Relaxed structures from a DFT study of interstitial N in BN (F-43m)

They can include metastable forms and reference structures, such as a clean host or a free molecule. Learned potentials proposed many of the starting structures, and made any amorphous part.

A periodic cell (B128N129, charge +1, net moment 2 μB), relaxed in HSE06:
257
Lattice="-7.1926 7.1926 7.1926 7.1926 -7.1926 7.1926 7.1926 7.1926 -7.1926" pbc="T T T"
N 6.295 6.285 -4.501
N 4.499 8.091 -4.499
B 5.391 5.392 -3.599
B 3.601 7.189 -3.602
N 4.467 2.695 -2.678
N 2.691 4.497 -2.692
N 6.295 4.49 -2.706
N 4.501 6.29 -2.702
N 8.096 6.284 -2.707
N 2.709 8.091 -2.701
N 2.696 11.683 -2.689
B 3.58 1.796 -1.784
B 7.188 1.797 -1.797
B 10.794 1.803 -1.796
B 1.795 3.597 -1.792
B 5.39 3.592 -1.796
B 8.995 3.598 -1.797
B 3.601 5.389 -1.802
B 7.197 5.387 -1.803
B 1.812 7.191 -1.8
B 5.413 7.183 -1.808
B 3.652 8.981 -1.838
B 1.804 10.775 -1.801
N 2.786 9.885 -0.953
N 0.898 0.895 -0.894
N 4.492 0.898 -0.896
N 8.09 0.905 -0.903
N 11.684 0.903 -0.901
N 2.691 2.697 -0.891
N 6.292 2.696 -0.902
N 9.891 2.699 -0.902
N 0.9 4.5 -0.894
N 4.499 4.492 -0.901
N 8.093 4.49 -0.903
N 2.709 6.29 -0.9
N 6.304 6.284 -0.906
N 0.918 8.122 -0.87
N 4.526 8.08 -0.911
N 0.88 11.659 -0.87
B 2.02 8.903 -0.088
B 3.601 0.002 0.004
B 7.196 0.007 -0.001
B 10.773 0.014 -0.003
B 14.381 0.001 -0.001
B 1.796 1.798 0.004
B 5.394 1.799 0.001
B 8.989 1.803 -0.001
B 0.002 3.597 0.004
B 3.596 3.595 0.001
B 7.195 3.592 -0.001
B 1.803 5.394 -0.001
B 5.41 5.381 -0.003
B 8.988 5.388 -0.001
B -0.006 7.191 0.014
B 3.652 7.153 -0.01
N 4.523 -0.879 0.901
N 8.092 -0.892 0.899
N 11.66 -0.879 0.897
N 2.698 0.897 0.9
N 6.3 0.908 0.9
N 9.883 0.908 0.898
N 13.485 0.897 0.898
N 0.899 2.697 0.899
N 4.495 2.697 0.899
N 8.092 2.697 0.899
N -0.9 4.498 0.9
N 2.698 4.498 0.898
N 6.3 4.487 0.898
N 9.883 4.487 0.9
N 0.899 6.3 0.899
N 4.523 6.274 0.897
N 8.092 6.287 0.899
N 2.786 8.038 0.894
N 0.282 9.89 0.899
N 1.515 9.89 0.899
N 0.899 13.48 0.899
B 3.652 -1.758 1.808
B 7.199 -1.791 1.802
B 10.769 -1.788 1.798
B 1.803 0.001 1.799
B 5.41 0.014 1.801
B 8.988 0.007 1.799
B 12.582 0.002 1.793
B 0.002 1.798 1.793
B 3.596 1.8 1.797
B 7.195 1.803 1.799
B 10.789 1.799 1.797
B -1.798 3.595 1.797
B 1.796 3.597 1.793
B 5.394 3.596 1.797
B 8.989 3.592 1.799
B -0.005 5.394 1.799
B 3.601 5.393 1.794
B 7.196 5.388 1.799
B 1.804 7.191 1.784
B 5.415 7.183 1.798
B 3.661 8.977 1.812
B -0.006 12.59 1.784
B -0.222 8.903 1.886
B 2.02 10.877 1.886
N 4.526 -2.685 2.709
N 8.093 -2.692 2.702
N 11.66 -2.69 2.704
N 2.709 -0.895 2.698
N 6.304 -0.889 2.704
N 9.883 -0.893 2.699
N 0.9 0.895 2.691
N 4.499 0.903 2.698
N 8.093 0.905 2.701
N -0.892 2.697 2.689
N 2.691 2.698 2.689
N 6.292 2.699 2.7
N 9.891 2.696 2.7
N 0.898 4.5 2.691
N 4.492 4.497 2.694
N 8.09 4.49 2.701
N -0.911 6.29 2.698
N 2.696 6.302 2.692
N 6.3 6.288 2.699
N 0.88 8.121 2.668
N 4.523 8.085 2.704
N 0.918 11.659 2.668
N -0.988 9.885 2.751
N 2.786 9.895 2.751
B 3.652 -3.586 3.636
B 7.199 -3.593 3.603
B 10.769 -3.596 3.606
B 1.812 -1.796 3.598
B 5.413 -1.788 3.606
B 8.989 -1.793 3.601
B 0.005 -0.005 3.589
B 3.601 0.006 3.6
B 7.197 0.008 3.601
B -1.782 1.796 3.582
B 1.795 1.798 3.589
B 5.39 1.803 3.594
B 8.995 1.797 3.595
B -3.592 3.592 3.594
B 0.003 3.597 3.589
B 3.58 3.599 3.582
B 7.188 3.598 3.595
B -1.803 5.389 3.6
B 1.793 5.4 3.589
B 5.39 5.398 3.591
B 8.986 5.387 3.601
B -0.014 7.191 3.598
B 3.599 7.195 3.594
B 7.194 7.188 3.601
B -1.854 8.981 3.636
B 1.804 9.005 3.598
B -0.006 10.775 3.598
N 4.523 -4.493 4.515
N 8.092 -4.495 4.502
N 2.709 -2.696 4.499
N 6.304 -2.691 4.505
N 4.501 -0.895 4.499
N 8.096 -0.889 4.505
N -0.888 0.893 4.485
N 2.691 0.898 4.49
N 6.295 0.905 4.504
N -2.669 2.695 4.476
N 0.899 2.697 4.488
N 4.467 2.7 4.476
N 8.092 2.697 4.501
N -0.893 4.497 4.49
N 2.686 4.502 4.485
N 6.281 4.497 4.492
N -2.703 6.29 4.499
N 0.895 6.304 4.485
N 4.49 6.298 4.491
N 8.088 6.284 4.505
N -4.506 8.086 4.505
N -0.911 8.091 4.499
N 2.696 8.098 4.487
N 0.899 9.89 4.489
B 7.196 -5.395 5.401
B 5.41 -3.593 5.408
B 3.601 -1.795 5.4
B 7.197 -1.793 5.402
B 1.797 -0.004 5.39
B 5.391 0.003 5.397
B 0.007 1.795 5.387
B 3.576 1.798 5.385
B 7.187 1.812 5.392
B -1.778 3.597 5.385
B 1.791 3.6 5.387
B 5.339 3.606 5.354
B -3.593 5.392 5.397
B 0.001 5.399 5.39
B 3.578 5.404 5.385
B 7.179 5.396 5.393
B -5.399 7.188 5.402
B -1.803 7.189 5.4
B 1.793 7.201 5.389
B 5.39 7.198 5.391
N 6.205 2.702 6.239
N 6.3 -4.494 6.302
N 4.499 -2.696 6.297
N 2.691 -0.904 6.292
N 6.295 -0.89 6.299
N 0.9 0.894 6.288
N 4.468 0.892 6.286
N -0.888 2.696 6.288
N 2.686 2.699 6.288
N -2.67 4.503 6.286
N 0.898 4.501 6.288
N 4.465 4.508 6.281
N -4.497 6.285 6.299
N -0.893 6.299 6.292
N 2.686 6.304 6.287
N 6.281 6.297 6.292
B 6.97 3.684 7.105
B 5.394 -5.393 7.193
B 3.596 -3.597 7.194
B 5.39 -1.8 7.197
B 0.007 -0.007 7.189
B 3.576 -0.01 7.193
B -1.774 1.792 7.186
B 1.792 1.796 7.19
B 5.33 1.785 7.179
B -3.532 3.61 7.179
B 0.006 3.599 7.19
B 3.572 3.603 7.186
B -5.388 5.397 7.207
B -1.778 5.404 7.193
B 1.791 5.402 7.189
B 5.339 5.435 7.183
N 4.495 -4.495 8.092
N 4.467 -0.919 8.094
N 6.205 0.845 8.097
N -0.888 0.894 8.09
N 2.686 0.894 8.093
N -2.669 2.697 8.092
N 0.899 2.697 8.092
N 4.467 2.697 8.092
N -4.407 4.55 8.097
N -0.888 4.501 8.093
N 2.686 4.501 8.09
N 6.205 4.55 8.087
B 3.58 -1.812 8.994
B 1.791 -0.007 8.994
B 5.339 -0.04 9
B 0.006 1.796 8.993
B 3.572 1.792 8.997
B -1.774 3.603 8.997
B 1.792 3.599 8.993
B 5.33 3.61 9.004
N 4.492 -2.701 9.891
N 2.686 -0.909 9.896
N 0.898 0.894 9.895
N 4.465 0.887 9.902
N -0.888 2.699 9.895
N 2.686 2.696 9.895
B 3.578 -0.01 10.799
B -1.778 1.798 10.799
B 1.791 1.795 10.796
N -0.893 0.898 11.693

A periodic cell (B128N129, net moment 1 μB), relaxed in HSE06:
257
Lattice="-7.1926 7.1926 7.1926 7.1926 -7.1926 7.1926 7.1926 7.1926 -7.1926" pbc="T T T"
B 7.188 5.404 -5.401
N 6.285 6.307 -4.508
B 5.387 5.404 -3.614
B 3.592 7.194 -3.591
N 2.697 4.493 -2.697
N 6.284 4.511 -2.732
N 4.493 6.296 -2.701
N 2.706 8.081 -2.664
B 9.003 3.615 -1.86
B 7.191 5.444 -1.861
B 3.602 1.803 -1.8
B 1.8 3.593 -1.794
B 5.369 3.603 -1.848
B 3.597 5.394 -1.799
B 1.8 7.179 -1.775
B 5.393 7.198 -1.802
B 3.605 8.989 -1.778
B 1.803 10.796 -1.775
N 6.254 2.709 -0.991
N 9.929 2.686 -0.991
N 8.091 4.58 -1.015
N 0.899 0.912 -0.888
N 4.512 0.906 -0.897
N 2.705 2.698 -0.898
N 0.899 4.483 -0.888
N 4.5 4.495 -0.909
N 2.702 6.285 -0.889
N 6.295 6.302 -0.914
N 0.898 8.084 -0.885
N 4.502 8.09 -0.891
N 2.702 9.891 -0.886
N 0.899 11.696 -0.885
B 9.007 1.708 -0.223
B 7.176 3.687 -0.223
B -0.004 0.011 0.005
B 3.609 0.011 0.005
B 1.802 1.805 0.004
B 5.421 1.817 -0.004
B 12.575 1.799 -0.002
B -0.004 3.59 0.004
B 3.608 3.595 -0.002
B 10.762 3.578 -0.004
B 1.802 5.384 0.005
B 5.409 5.39 -0.008
B 8.975 5.398 -0.013
B -0.004 7.183 0.007
B 3.605 7.185 0.004
B 1.8 8.987 0.007
B -0.003 10.793 0.007
N 8.091 2.697 0.269
N 0.899 -0.889 0.899
N 4.509 -0.889 0.902
N 8.091 -0.9 0.899
N 11.673 -0.889 0.896
N 2.706 0.907 0.9
N 6.339 0.921 0.92
N 9.844 0.921 0.879
N 0.899 2.697 0.899
N 4.515 2.697 0.899
N 11.668 2.697 0.899
N 2.706 4.487 0.899
N 6.339 4.473 0.879
N 9.844 4.473 0.92
N 0.899 6.283 0.899
N 4.509 6.284 0.896
N 2.703 8.085 0.899
N 0.899 9.89 0.899
N 8.091 2.697 1.529
B 3.605 -1.79 1.795
B 7.193 -1.799 1.803
B 10.78 -1.794 1.796
B 1.802 0.011 1.793
B 5.409 0.005 1.807
B 8.975 -0.003 1.811
B 12.574 0.011 1.794
B -0.004 1.805 1.794
B 3.608 1.799 1.8
B 10.762 1.817 1.802
B 1.802 3.59 1.794
B 5.421 3.578 1.802
B -0.004 5.384 1.793
B 3.609 5.384 1.794
B 7.208 5.398 1.811
B 1.802 7.183 1.792
B 5.403 7.188 1.796
B -0.003 8.987 1.792
B 3.603 8.988 1.792
B 1.8 10.793 1.792
B 7.176 1.708 2.021
B 9.007 3.687 2.021
N 8.091 -2.697 2.701
N 2.702 -0.89 2.687
N 6.295 -0.908 2.712
N 9.886 -0.899 2.701
N 0.899 0.912 2.686
N 4.5 0.899 2.707
N 11.671 0.906 2.696
N -0.907 2.698 2.696
N 2.705 2.697 2.696
N -2.702 4.495 2.707
N 0.899 4.483 2.686
N 4.512 4.489 2.696
N -0.904 6.285 2.687
N 2.705 6.281 2.684
N 6.297 6.293 2.701
N 0.899 8.084 2.683
N 4.504 8.087 2.687
N -0.904 9.891 2.684
N 2.702 9.889 2.684
N 0.898 11.696 2.683
N 8.091 0.814 2.814
N 6.254 2.686 2.79
N 9.929 2.709 2.79
N 8.091 4.58 2.814
B 7.193 -3.598 3.599
B 1.8 -1.784 3.573
B 5.393 -1.803 3.6
B 8.989 -1.804 3.606
B -0.003 0.019 3.576
B 3.597 0 3.597
B -1.804 1.803 3.599
B 1.8 1.801 3.593
B 5.369 1.792 3.647
B -3.571 3.603 3.647
B -0.003 3.593 3.593
B 3.602 3.592 3.599
B -1.8 5.394 3.597
B 1.8 5.376 3.576
B 5.398 5.394 3.601
B -3.595 7.197 3.6
B -0.003 7.179 3.573
B 3.604 7.184 3.579
B -1.807 8.989 3.576
B 1.803 8.984 3.574
B -0.005 10.796 3.574
B 7.191 -0.049 3.66
B 9.003 1.78 3.658
B 7.18 3.615 3.658
N 8.091 -4.495 4.499
N 2.706 -2.687 4.462
N 6.29 -2.703 4.502
N 0.898 -0.867 4.456
N 4.493 -0.902 4.499
N 8.091 -0.931 4.535
N -0.902 0.905 4.489
N 2.697 0.902 4.495
N 6.284 0.884 4.53
N -2.682 2.699 4.523
N 0.899 2.697 4.492
N 4.479 2.696 4.523
N 8.091 2.697 4.528
N -4.487 4.511 4.53
N -0.899 4.493 4.495
N 2.7 4.49 4.489
N 6.284 4.506 4.529
N -2.696 6.296 4.499
N 0.899 6.262 4.456
N 4.497 6.291 4.492
N -4.493 8.098 4.502
N -0.908 8.081 4.462
N 2.706 8.076 4.461
N -2.713 9.892 4.468
N 0.899 9.89 4.463
B 1.799 7.144 5.331
B -0.013 8.972 5.333
B 3.622 8.985 5.344
B 7.19 -5.391 5.398
B 5.389 -3.601 5.393
B 3.592 -1.799 5.39
B 7.19 -1.817 5.415
B 1.796 0.006 5.385
B 5.387 -0.009 5.412
B 0 1.8 5.392
B 3.586 1.798 5.407
B 7.188 1.792 5.417
B -1.788 3.597 5.407
B 1.798 3.595 5.392
B 5.385 3.598 5.415
B -3.589 5.404 5.412
B 0.002 5.389 5.385
B 3.597 5.39 5.391
B 7.19 5.409 5.418
B -5.393 7.212 5.415
B -1.795 7.194 5.39
B 5.393 7.193 5.394
N 0.899 8.007 6.177
N 6.286 -4.496 6.295
N 4.478 -2.704 6.296
N 2.694 -0.899 6.29
N 6.285 -0.912 6.307
N 0.898 0.9 6.29
N 4.487 0.894 6.304
N -0.892 2.698 6.299
N 2.689 2.697 6.299
N 6.289 2.697 6.307
N -2.689 4.5 6.304
N 0.899 4.495 6.29
N 4.489 4.497 6.302
N -4.488 6.307 6.307
N -0.896 6.294 6.29
N 2.695 6.285 6.279
N 6.288 6.303 6.304
N 4.491 8.092 6.284
B 5.381 -1.809 7.197
B 0.001 0.001 7.188
B 3.588 -0.004 7.195
B -1.791 1.797 7.196
B 1.794 1.798 7.194
B 5.388 1.795 7.199
B -3.59 3.6 7.199
B 0.004 3.597 7.194
B 3.589 3.598 7.196
B -5.391 5.404 7.199
B -1.79 5.399 7.195
B 1.797 5.394 7.188
B 5.386 5.402 7.196
B 0.016 7.189 7.18
B 3.581 7.197 7.184
N 6.284 -6.285 8.091
N 6.284 -2.705 8.093
N 0.899 -0.898 8.092
N 4.481 -0.909 8.095
N -0.893 0.897 8.091
N 2.691 0.897 8.092
N 6.288 0.893 8.092
N -2.691 2.697 8.092
N 0.899 2.697 8.092
N 4.488 2.697 8.092
N -4.49 4.502 8.092
N -0.893 4.497 8.092
N 2.691 4.497 8.091
N 6.288 4.502 8.091
B 5.382 -3.597 8.993
B 3.581 -1.803 8.999
B 1.797 0.001 8.995
B 5.386 -0.008 8.987
B 0.004 1.798 8.99
B 3.589 1.797 8.988
B -1.791 3.598 8.988
B 1.794 3.597 8.99
B 5.388 3.6 8.985
N 2.695 -0.89 9.905
N 0.899 0.9 9.894
N 4.489 0.897 9.882
N -0.892 2.697 9.885
N 2.689 2.698 9.885
N -2.691 4.497 9.882
N 4.487 4.5 9.88
B 0.002 0.006 10.799
B -1.788 1.798 10.776
B 1.798 1.8 10.792
B -3.588 3.599 10.769
B 3.586 3.597 10.776
B 1.799 -1.749 10.853
N 0.899 -0.867 11.728
N -0.899 0.902 11.689
N -2.682 2.696 11.661

A periodic cell (B128N129, charge -1), relaxed in HSE06:
257
Lattice="-7.1926 7.1926 7.1926 7.1926 -7.1926 7.1926 7.1926 7.1926 -7.1926" pbc="T T T"
B 7.165 5.617 -5.421
N 4.506 4.496 -4.495
N 8.091 5.147 -4.495
N 6.22 6.413 -4.502
B 5.418 5.406 -3.617
B 3.597 7.2 -3.598
N 6.328 4.477 -2.733
N 9.853 4.514 -2.733
N 4.502 6.297 -2.701
B 3.597 1.798 -1.8
B 5.412 3.593 -1.817
B 8.969 3.586 -1.822
B 3.607 5.393 -1.809
B 7.213 5.406 -1.822
B 5.396 7.2 -1.8
B 3.594 8.991 -1.797
B 1.794 10.787 -1.787
N 4.494 0.897 -0.898
N 11.686 0.901 -0.9
N 2.701 2.709 -0.908
N 6.295 2.685 -0.897
N 9.885 2.694 -0.907
N 4.508 4.494 -0.912
N 8.091 4.496 -0.911
N 2.702 6.281 -0.91
N 6.297 6.297 -0.907
N 4.495 8.09 -0.9
N 2.694 9.877 -0.901
N 0.898 11.688 -0.887
B 3.593 0.007 0.002
B 10.79 0 0.002
B 1.801 1.821 -0.012
B 5.395 1.798 -0.001
B 8.988 1.791 -0.001
B 3.606 3.602 -0.011
B 7.195 3.594 -0.011
B 10.777 3.598 -0.011
B 1.801 5.389 -0.009
B 5.405 5.393 -0.011
B 3.603 7.176 -0.007
B 1.797 8.932 -0.037
B 5.392 8.991 0.002
B 0.02 10.778 0.024
B 3.577 10.786 0.019
B 1.776 12.598 0.024
N 0.891 -0.779 0.826
N 0.905 9.77 0.826
N 4.487 -0.896 0.903
N 8.091 -0.909 0.911
N 11.686 -0.886 0.901
N 2.708 0.938 0.887
N 6.294 0.897 0.902
N 9.887 0.902 0.9
N 0.898 2.712 0.892
N 4.504 2.709 0.894
N 8.091 2.696 0.895
N 2.703 4.496 0.892
N 6.301 4.496 0.893
N 9.881 4.496 0.893
N 0.898 6.279 0.892
N 4.506 6.281 0.893
N 2.709 8.052 0.886
N 4.496 9.877 0.901
N -0.864 11.707 0.935
N 2.661 11.669 0.935
B 3.571 -1.787 1.82
B 7.188 -1.801 1.804
B 10.799 -1.796 1.801
B 5.392 0.007 1.8
B 8.992 -0.001 1.801
B 1.813 0.057 1.782
B 12.549 0.059 1.799
B -0.006 1.819 1.794
B 3.608 1.821 1.794
B 7.194 1.8 1.796
B 10.772 1.816 1.798
B 1.801 3.603 1.795
B 5.404 3.602 1.794
B 8.984 3.599 1.795
B -0.004 5.388 1.795
B 3.604 5.389 1.795
B 7.198 5.392 1.795
B 1.802 7.172 1.794
B 5.409 7.175 1.798
B -0.017 8.934 1.782
B 3.632 8.932 1.799
B 1.824 10.567 1.772
B -1.775 10.778 1.82
N 4.483 -2.697 2.697
N 8.091 -2.697 2.697
N 6.288 -0.898 2.697
N 9.893 -0.898 2.697
N 2.769 -0.779 2.705
N 0.898 0.935 2.697
N 4.523 0.939 2.698
N 8.091 0.899 2.697
N 11.659 0.939 2.697
N -0.907 2.712 2.697
N 2.703 2.712 2.697
N 6.305 2.707 2.697
N 9.877 2.707 2.698
N 0.898 4.496 2.697
N 4.504 4.496 2.697
N 8.091 4.496 2.697
N -0.907 6.279 2.697
N 2.703 6.279 2.697
N 6.305 6.284 2.698
N 0.898 8.056 2.697
N 4.523 8.052 2.697
N -0.973 9.77 2.705
N 2.769 9.77 2.69
N 0.898 11.037 2.697
B 5.382 -1.796 3.594
B 8.993 -1.801 3.591
B 1.824 -1.576 3.623
B 7.19 -0.001 3.594
B -0.017 0.057 3.613
B 3.632 0.059 3.596
B -1.812 1.821 3.601
B 1.802 1.819 3.601
B 5.409 1.816 3.597
B 8.987 1.8 3.598
B -0.004 3.603 3.6
B 3.604 3.602 3.6
B 7.198 3.599 3.6
B 10.778 3.602 3.601
B -1.808 5.389 3.6
B 1.801 5.388 3.6
B 5.404 5.389 3.601
B 8.984 5.392 3.6
B -0.006 7.172 3.601
B 3.608 7.17 3.601
B -1.836 8.932 3.596
B 1.813 8.934 3.613
B 5.392 8.984 3.595
B -0.027 10.567 3.623
B -3.586 10.787 3.594
B 3.571 10.778 3.575
N 6.286 -2.697 4.487
N 9.896 -2.697 4.487
N 4.496 -0.886 4.493
N 8.091 -0.909 4.483
N -0.912 0.938 4.508
N 2.709 0.939 4.509
N 6.295 0.902 4.494
N 9.888 0.897 4.493
N -2.708 2.709 4.5
N 0.898 2.712 4.502
N 4.506 2.71 4.502
N 8.091 2.696 4.5
N -0.907 4.496 4.502
N 2.703 4.496 4.502
N 6.301 4.496 4.502
N 9.881 4.496 4.502
N -2.71 6.281 4.502
N 0.898 6.279 4.502
N 4.504 6.282 4.5
N -0.913 8.052 4.509
N 2.708 8.054 4.508
N -2.7 9.877 4.493
N 4.487 9.887 4.491
N 0.905 -0.779 4.569
N 0.891 9.77 4.569
B 7.192 -5.376 5.379
B 5.382 -3.594 5.384
B 8.994 -3.591 5.384
B 3.577 -1.794 5.376
B 7.187 -1.803 5.384
B 5.392 0 5.393
B 8.99 -0.018 5.379
B 1.797 0.059 5.432
B -0.005 1.821 5.407
B 3.603 1.816 5.402
B 7.194 1.791 5.396
B -1.81 3.602 5.406
B 1.801 3.602 5.403
B 5.405 3.598 5.406
B -3.608 5.393 5.406
B -0.005 5.389 5.403
B 3.606 5.389 5.405
B 7.195 5.397 5.406
B -5.397 7.2 5.396
B -1.806 7.176 5.402
B 1.801 7.17 5.407
B 5.395 7.193 5.396
B 0 8.932 5.432
B 3.593 8.984 5.392
N 8.09 -6.254 6.265
N 6.287 -4.483 6.282
N 4.481 -2.695 6.28
N 8.091 -2.697 6.284
N 2.694 -0.886 6.295
N 6.288 -0.91 6.284
N 0.899 0.939 6.322
N 4.495 0.901 6.295
N 8.091 0.859 6.265
N -0.905 2.709 6.303
N 2.703 2.71 6.305
N 6.297 2.694 6.302
N -2.711 4.494 6.307
N 0.898 4.496 6.303
N 4.508 4.497 6.307
N -4.501 6.297 6.302
N -0.906 6.281 6.305
N 2.701 6.282 6.303
N 6.295 6.306 6.292
N 0.898 8.052 6.322
B 7.192 -7.133 7.156
B 5.386 -5.377 7.186
B 7.188 -3.59 7.184
B 1.794 -1.796 7.182
B 5.383 -1.804 7.182
B 0.001 0.007 7.191
B 3.594 0 7.191
B 7.188 -0.023 7.18
B 1.797 1.816 7.208
B 5.396 1.792 7.195
B -0.005 3.602 7.203
B 3.607 3.598 7.204
B -1.811 5.393 7.204
B 1.802 5.389 7.203
B 5.412 5.398 7.211
B -0.001 7.175 7.208
N 6.28 -6.254 8.079
N 4.483 -4.483 8.086
N 6.286 -2.697 8.085
N 0.898 -0.898 8.087
N 4.485 -0.91 8.087
N -0.898 0.897 8.093
N 2.695 0.902 8.094
N 6.281 0.861 8.08
N 0.898 2.707 8.104
N 4.502 2.694 8.096
N -0.907 4.496 8.1
N 2.703 4.496 8.1
B 5.385 -3.59 8.987
B 3.585 -1.803 8.987
B 1.795 -0.001 8.989
B 5.381 -0.023 8.987
B -0.003 1.8 8.993
B 3.597 1.791 8.993
B -1.81 3.594 8.994
B 1.801 3.599 8.997
N 4.485 -2.697 9.89
N 2.684 -0.909 9.89
N 0.898 0.899 9.89
N 4.466 0.859 9.89
N -0.904 2.696 9.89
N 2.701 2.696 9.89
B 0.002 -0.001 10.791
B 3.58 -0.018 10.789
B 1.799 1.8 10.787
B -0.004 3.599 10.783
N 0.898 -0.898 11.693
N -0.899 0.902 11.686
N 2.694 0.897 11.687
N 0.898 2.707 11.676
